Relaxed structures from a DFT study of these cases:
- O in place of one Si atom in the top plane of the Co/Si-terminated CoSi2(110) surface
- O in place of one Si atom 1.9 Å below the Co/Si-terminated CoSi2(110) surface
- O in place of one Si atom 3.8 Å below the Co/Si-terminated CoSi2(110) surface

They can include metastable forms, forms that only their symmetry keeps from distorting, and reference structures, such as a clean host or a free molecule. Many lattices were held, and may come from another functional. Learned potentials proposed many of the starting structures, and made any amorphous part.

A slab (24 Co, 1 O and 47 Si atoms), relaxed in rev-vdW-DF2 with the first 24 atoms held:
72
Lattice="9.2596 0 0 -3.0865 8.73 0 0 0 23" pbc="T T F"
Si 0.772 1.091 5.5
Co 3.086 1.091 5.5
Si 5.401 1.091 5.5
Co 0 3.274 5.5
Si 2.315 3.274 5.5
Si 6.945 3.274 5.5
Si -0.772 5.456 5.5
Si 3.858 5.456 5.5
Co 6.173 5.456 5.5
Si 0.772 7.639 5.5
Co 3.086 7.639 5.5
Si 5.402 7.639 5.5
Co 0 0 7.39
Si 2.315 0 7.39
Si 6.945 0 7.39
Si -0.772 2.183 7.39
Si 3.858 2.183 7.39
Co 6.173 2.183 7.39
Si 0.772 4.365 7.39
Co 3.087 4.365 7.39
Si 5.401 4.365 7.39
Si -2.315 6.548 7.39
Co 0 6.548 7.39
Si 2.315 6.548 7.39
Si 0.765 1.091 9.282
Co 3.086 1.086 9.265
Si 5.402 1.086 9.289
Co -0.001 3.273 9.301
Si 2.317 3.27 9.284
Si 6.945 3.262 9.288
Si 3.857 5.442 9.294
Si -0.767 5.452 9.274
Co 6.178 5.453 9.268
Si 0.773 7.634 9.285
Co 3.09 7.63 9.311
Si 5.398 7.636 9.28
Si 5.426 4.355 11.146
Si -2.287 6.575 11.127
Si -0.795 8.705 11.126
Co 9.224 0.016 11.174
Si -0.762 2.212 11.221
Si 3.851 2.171 11.166
Co 6.179 2.162 11.196
Co 3.102 4.339 11.189
Si 0.801 4.361 11.193
Co 0.018 6.528 11.17
Si 2.329 6.531 11.207
Si 3.832 8.701 11.232
Co 3.063 1.021 12.971
Si 3.959 5.389 13.025
Co 6.229 5.51 12.967
Si 0.758 1.11 13.069
Si 5.363 1.081 13.085
Co 0.027 3.318 13.093
Si 6.933 3.321 13.061
Si 0.746 7.611 13.077
Si 5.391 7.661 13.088
Si 2.335 3.293 13.197
Si -0.715 5.489 13.15
Co 3.047 7.557 13.183
Si 8.358 2.217 14.835
Si 2.219 0.058 14.929
Co 9.182 0.078 14.934
Si 6.903 0.155 14.891
Co 6.029 2.31 14.93
Co 3.594 4.224 14.922
Si -2.3 6.657 14.885
Si 3.768 1.942 14.958
Si 2.626 6.244 15.008
Co -0.025 6.684 15.005
Si 5.749 4.59 15.085
O 1.446 6.541 16.09

A slab (24 Co, 1 O and 47 Si atoms), relaxed in rev-vdW-DF2 with the first 24 atoms held:
72
Lattice="9.2596 0 0 -3.0865 8.73 0 0 0 23" pbc="T T F"
Si 0.772 1.091 5.5
Co 3.086 1.091 5.5
Si 5.401 1.091 5.5
Co 0 3.274 5.5
Si 2.315 3.274 5.5
Si 6.945 3.274 5.5
Si -0.772 5.456 5.5
Si 3.858 5.456 5.5
Co 6.173 5.456 5.5
Si 0.772 7.639 5.5
Co 3.086 7.639 5.5
Si 5.402 7.639 5.5
Co 0 0 7.39
Si 2.315 0 7.39
Si 6.945 0 7.39
Si -0.772 2.183 7.39
Si 3.858 2.183 7.39
Co 6.173 2.183 7.39
Si 0.772 4.365 7.39
Co 3.087 4.365 7.39
Si 5.401 4.365 7.39
Si -2.315 6.548 7.39
Co 0 6.548 7.39
Si 2.315 6.548 7.39
Si 0.771 1.097 9.29
Co 3.094 1.089 9.285
Si 5.41 1.098 9.294
Co -0.001 3.271 9.293
Si 2.31 3.265 9.279
Si 6.951 3.275 9.29
Si -0.778 5.449 9.278
Si 3.857 5.46 9.276
Co 6.169 5.463 9.285
Si 0.775 7.639 9.276
Co 3.093 7.647 9.267
Si 5.405 7.649 9.294
Si 2.3 6.527 11.121
Co -0.003 0.019 11.188
Si 6.946 0.002 11.163
Si -0.738 2.229 11.243
Si 3.865 2.173 11.186
Co 6.193 2.186 11.188
Si 0.769 4.361 11.189
Co 3.093 4.352 11.151
Si 5.403 4.356 11.167
Co -0.015 6.549 11.15
Si 6.933 6.549 11.187
Si -0.781 8.727 11.167
Co 3.053 7.589 12.985
Co 3.081 1.046 13.056
Si 0.742 1.093 13.111
Si 5.418 1.059 13.078
Si 6.958 3.245 13.111
Si 2.36 3.26 13.06
Co 0.068 3.368 13.116
Si 3.818 5.422 13.089
Co 6.133 5.435 13.06
Si -0.798 5.494 13.061
Si 0.754 7.59 13.089
Si 5.366 7.644 13.079
Si 3.899 2.118 14.918
Si 5.358 4.286 14.904
Si 2.292 6.513 14.929
Si 6.876 6.568 14.914
Si 3.762 8.592 14.942
Si -0.827 8.669 14.908
Co 6.197 2.109 14.954
Si -0.743 2.222 15.03
Co 3.093 4.308 14.952
Co -0.054 6.538 14.952
Co 6.099 8.729 14.955
O 0.201 3.552 15.186

A slab (24 Co, 1 O and 47 Si atoms), relaxed in rev-vdW-DF2 with the first 24 atoms held:
72
Lattice="9.2596 0 0 -3.0865 8.73 0 0 0 23" pbc="T T F"
Si 0.772 1.091 5.5
Co 3.086 1.091 5.5
Si 5.401 1.091 5.5
Co 0 3.274 5.5
Si 2.315 3.274 5.5
Si 6.945 3.274 5.5
Si -0.772 5.456 5.5
Si 3.858 5.456 5.5
Co 6.173 5.456 5.5
Si 0.772 7.639 5.5
Co 3.086 7.639 5.5
Si 5.402 7.639 5.5
Co 0 0 7.39
Si 2.315 0 7.39
Si 6.945 0 7.39
Si -0.772 2.183 7.39
Si 3.858 2.183 7.39
Co 6.173 2.183 7.39
Si 0.772 4.365 7.39
Co 3.087 4.365 7.39
Si 5.401 4.365 7.39
Si -2.315 6.548 7.39
Co 0 6.548 7.39
Si 2.315 6.548 7.39
Si 0.774 1.096 9.276
Co 3.093 1.084 9.276
Si 5.404 1.101 9.286
Co 0 3.27 9.298
Si 2.318 3.267 9.278
Si 6.95 3.281 9.282
Si -0.776 5.454 9.284
Si 3.855 5.456 9.285
Co 6.167 5.46 9.303
Si 0.762 7.627 9.288
Co 3.077 7.644 9.274
Si 5.391 7.64 9.279
Si 2.296 6.531 11.136
Si -0.792 8.7 11.133
Si 6.938 0.022 11.156
Co 9.25 0.008 11.157
Si -0.761 2.205 11.219
Si 3.857 2.181 11.176
Co 6.181 2.215 11.187
Si 0.773 4.357 11.192
Co 3.089 4.354 11.165
Si 5.401 4.384 11.204
Co -0.022 6.525 11.185
Si 6.929 6.538 11.214
Co 3.068 1.022 12.992
Co 3.061 7.613 12.991
Si 5.357 7.664 13.035
Si 0.763 1.074 13.075
Si 5.384 1.072 13.063
Si 2.31 3.236 13.079
Co 0.02 3.297 13.111
Si 6.94 3.269 13.121
Si 3.822 5.429 13.068
Si -0.752 5.453 13.118
Si 0.748 7.581 13.11
Co 6.164 5.482 13.153
Si 8.402 2.109 14.837
Si 3.798 2.081 14.93
Co 6.108 2.121 14.938
Si 5.273 4.241 14.853
Co 3.048 4.321 14.914
Si 2.287 6.499 14.857
Si -0.798 8.684 14.915
Si 3.828 8.677 14.917
Co 6.139 8.691 14.906
Co 0.027 6.504 15.03
Si 6.808 6.553 15.075
O -1.368 5.907 16.121

A slab (24 Co, 1 O and 47 Si atoms), relaxed in rev-vdW-DF2 with the first 24 atoms held:
72
Lattice="9.2596 0 0 -3.0865 8.73 0 0 0 23" pbc="T T F"
Si 0.772 1.091 5.5
Co 3.086 1.091 5.5
Si 5.401 1.091 5.5
Co 0 3.274 5.5
Si 2.315 3.274 5.5
Si 6.945 3.274 5.5
Si -0.772 5.456 5.5
Si 3.858 5.456 5.5
Co 6.173 5.456 5.5
Si 0.772 7.639 5.5
Co 3.086 7.639 5.5
Si 5.402 7.639 5.5
Co 0 0 7.39
Si 2.315 0 7.39
Si 6.945 0 7.39
Si -0.772 2.183 7.39
Si 3.858 2.183 7.39
Co 6.173 2.183 7.39
Si 0.772 4.365 7.39
Co 3.087 4.365 7.39
Si 5.401 4.365 7.39
Si -2.315 6.548 7.39
Co 0 6.548 7.39
Si 2.315 6.548 7.39
Si 0.773 1.087 9.274
Co 3.076 1.092 9.315
Si 5.382 1.092 9.271
Co -0.003 3.268 9.278
Si 2.32 3.277 9.283
Si 6.936 3.268 9.293
Si -0.762 5.45 9.28
Si 3.864 5.462 9.278
Co 6.177 5.466 9.284
Si 0.766 7.646 9.292
Co 3.089 7.642 9.284
Si 5.419 7.668 9.31
Si 6.92 0.013 11.146
Si 8.426 2.161 11.143
Si 0.799 4.371 11.147
Si -2.278 6.551 11.128
Co 0.016 0.045 11.195
Si 2.301 0.003 11.24
Co 6.098 2.174 11.174
Co 3.118 4.377 11.189
Si 5.42 4.373 11.164
Co 0.025 6.533 11.171
Si 2.326 6.558 11.177
Si 3.79 2.147 11.251
Si 5.357 7.557 12.877
Co 0.085 3.145 12.962
Si 6.992 3.27 13.007
Si 5.303 1.125 13.075
Si 2.359 3.32 13.121
Si -0.678 5.366 13.068
Si 3.885 5.448 13.081
Co 6.235 5.463 13.069
Si 0.751 7.637 13.061
Co 3.075 7.665 13.103
Co 2.917 1.085 13.193
Co 0.278 0.448 13.95
Si 7.352 0.247 14.53
Si -2.16 6.933 14.607
Si 2.309 6.465 14.847
O 1.777 0.964 14.937
Co 6.29 2.211 14.894
Si -0.739 2.386 14.942
Si 0.808 4.314 14.933
Si 5.43 4.343 14.877
Si 4.009 2.25 14.973
Co 3.151 4.391 14.968
Co 0.042 6.546 14.951
Si 3.078 0.005 15.404

A slab (24 Co, 1 O and 47 Si atoms), relaxed in rev-vdW-DF2 with the first 24 atoms held:
72
Lattice="9.2596 0 0 -3.0865 8.73 0 0 0 23" pbc="T T F"
Si 0.772 1.091 5.5
Co 3.086 1.091 5.5
Si 5.401 1.091 5.5
Co 0 3.274 5.5
Si 2.315 3.274 5.5
Si 6.945 3.274 5.5
Si -0.772 5.456 5.5
Si 3.858 5.456 5.5
Co 6.173 5.456 5.5
Si 0.772 7.639 5.5
Co 3.086 7.639 5.5
Si 5.402 7.639 5.5
Co 0 0 7.39
Si 2.315 0 7.39
Si 6.945 0 7.39
Si -0.772 2.183 7.39
Si 3.858 2.183 7.39
Co 6.173 2.183 7.39
Si 0.772 4.365 7.39
Co 3.087 4.365 7.39
Si 5.401 4.365 7.39
Si -2.315 6.548 7.39
Co 0 6.548 7.39
Si 2.315 6.548 7.39
Si 0.773 1.092 9.285
Co 3.086 1.073 9.272
Si 5.39 1.072 9.266
Co -0.01 3.267 9.277
Si 2.31 3.266 9.271
Si 6.931 3.275 9.296
Si -0.78 5.441 9.271
Si 3.856 5.455 9.286
Co 6.169 5.481 9.295
Si 0.776 7.619 9.296
Co 3.11 7.643 9.294
Si 5.427 7.675 9.338
Si -0.762 8.664 11.141
Si 6.971 0.02 11.172
Co 0.039 0.058 11.239
Si 3.804 2.163 11.169
Co 6.096 2.166 11.153
Si 8.437 2.183 11.16
Si 0.757 4.296 11.192
Co 3.071 4.355 11.181
Si 5.386 4.362 11.158
Co 0.01 6.467 11.169
Si 2.317 6.531 11.154
Si -2.319 6.561 11.19
Co 2.905 1.066 13.027
Si 5.278 1.074 13.047
Si 6.887 3.222 13.037
Co 6.185 5.42 13.049
Co 3.075 7.658 13.017
Co -0.034 3.123 13.104
Si 2.298 3.27 13.098
Si -0.754 5.358 13.061
Si 3.855 5.462 13.084
Si 0.756 7.591 13.051
Si 5.44 7.67 13.115
Si -2.284 6.576 14.843
Co 6.085 2.141 14.9
Si 3.777 2.165 14.879
Si 0.808 4.314 14.85
Si 5.385 4.313 14.884
Co 0.045 6.458 14.934
Si 2.352 6.574 14.906
Si -0.686 8.596 14.867
Si 3.878 8.727 14.887
Co 3.094 4.391 14.977
Co -2.978 8.697 14.985
Si 8.338 2.258 15.072
O 0.093 1.505 16.102

A slab (24 Co, 1 O and 47 Si atoms), relaxed in rev-vdW-DF2 with the first 24 atoms held:
72
Lattice="9.2596 0 0 -3.0865 8.73 0 0 0 23" pbc="T T F"
Si 0.772 1.091 5.5
Co 3.086 1.091 5.5
Si 5.401 1.091 5.5
Co 0 3.274 5.5
Si 2.315 3.274 5.5
Si 6.945 3.274 5.5
Si -0.772 5.456 5.5
Si 3.858 5.456 5.5
Co 6.173 5.456 5.5
Si 0.772 7.639 5.5
Co 3.086 7.639 5.5
Si 5.402 7.639 5.5
Co 0 0 7.39
Si 2.315 0 7.39
Si 6.945 0 7.39
Si -0.772 2.183 7.39
Si 3.858 2.183 7.39
Co 6.173 2.183 7.39
Si 0.772 4.365 7.39
Co 3.087 4.365 7.39
Si 5.401 4.365 7.39
Si -2.315 6.548 7.39
Co 0 6.548 7.39
Si 2.315 6.548 7.39
Si 0.755 1.09 9.282
Co 3.076 1.076 9.293
Si 5.4 1.108 9.288
Co 0.016 3.251 9.289
Si 2.331 3.278 9.288
Si 6.95 3.26 9.292
Si -0.798 5.419 9.256
Co 6.153 5.427 9.255
Si 3.844 5.457 9.292
Si 0.776 7.623 9.283
Co 3.06 7.646 9.289
Si 5.375 7.602 9.256
Si 6.927 0.018 11.163
Si 2.391 0.107 11.182
Si 8.496 2.124 11.175
Si 3.9 2.242 11.172
Co 6.185 2.198 11.188
Si 0.795 4.354 11.163
Co 3.097 4.381 11.189
Si 5.436 4.413 11.194
Co -0.026 6.452 11.194
Si 2.257 6.536 11.175
O -1.664 7.468 11.201
Co 6.091 8.673 11.194
Co 3.088 1.094 13.016
Co 0.012 3.268 13.011
Co 3.077 7.648 13.011
Si 0.766 1.105 13.128
Si 5.409 1.112 13.119
Si 6.957 3.249 13.107
Si 2.332 3.288 13.119
Co 6.155 5.431 13.125
Si 3.83 5.46 13.107
Si 0.786 7.638 13.128
Si -0.752 5.437 13.166
Si 5.377 7.651 13.166
Si -2.244 6.648 14.831
Si 5.358 4.304 14.868
Si 0.746 4.351 14.944
Si 3.854 8.701 14.945
Co 0.022 0.051 14.999
Si 2.366 0.072 15
Si -0.75 2.243 14.968
Si 3.838 2.153 14.966
Co 6.187 2.177 14.989
Co 3.077 4.376 14.99
Co 0.041 6.585 14.999
Si 2.365 6.588 14.968

A slab (24 Co, 1 O and 47 Si atoms), relaxed in rev-vdW-DF2 with the first 24 atoms held:
72
Lattice="9.2596 0 0 -3.0865 8.73 0 0 0 23" pbc="T T F"
Si 0.772 1.091 5.5
Co 3.086 1.091 5.5
Si 5.401 1.091 5.5
Co 0 3.274 5.5
Si 2.315 3.274 5.5
Si 6.945 3.274 5.5
Si -0.772 5.456 5.5
Si 3.858 5.456 5.5
Co 6.173 5.456 5.5
Si 0.772 7.639 5.5
Co 3.086 7.639 5.5
Si 5.402 7.639 5.5
Co 0 0 7.39
Si 2.315 0 7.39
Si 6.945 0 7.39
Si -0.772 2.183 7.39
Si 3.858 2.183 7.39
Co 6.173 2.183 7.39
Si 0.772 4.365 7.39
Co 3.087 4.365 7.39
Si 5.401 4.365 7.39
Si -2.315 6.548 7.39
Co 0 6.548 7.39
Si 2.315 6.548 7.39
Si 5.346 7.711 9.23
Si 0.788 1.109 9.294
Co 3.1 1.098 9.286
Si 5.41 1.103 9.294
Co 0.01 3.26 9.284
Si 2.327 3.282 9.292
Si 6.954 3.268 9.272
Si 3.856 5.439 9.267
Co 6.209 5.391 9.29
Si -0.732 5.456 9.311
Si 0.772 7.637 9.297
Co 3.102 7.636 9.299
O 6.279 6.992 10.427
Si 2.363 0.01 11.21
Si 6.958 0.042 11.172
Si -0.724 2.167 11.197
Si 3.885 2.202 11.18
Co 6.209 2.2 11.186
Si 0.787 4.373 11.166
Co 3.097 4.388 11.183
Si 5.409 4.36 11.224
Co 0.033 6.558 11.212
Si 2.3 6.554 11.183
Co 0.055 0.039 11.281
Co 0.034 3.31 13.047
Co 3.111 7.665 13.016
Si 0.803 1.121 13.137
Co 3.126 1.139 13.068
Si 5.445 1.126 13.118
Si 2.348 3.32 13.114
Si 6.989 3.281 13.103
Si -0.724 5.51 13.124
Si 3.88 5.491 13.085
Co 6.208 5.468 13.11
Si 0.79 7.666 13.127
Si 5.427 7.689 13.178
Si 3.893 2.227 14.946
Si 0.792 4.408 14.926
Si 5.417 4.362 14.879
Si -2.223 6.655 14.87
Si 6.962 -0.001 14.954
Co 0.043 0.072 15.032
Si 2.375 0.071 14.983
Co 6.216 2.212 14.988
Si -0.724 2.254 14.955
Co 3.123 4.422 14.974
Co 0.069 6.608 15.018
Si 2.393 6.63 14.971
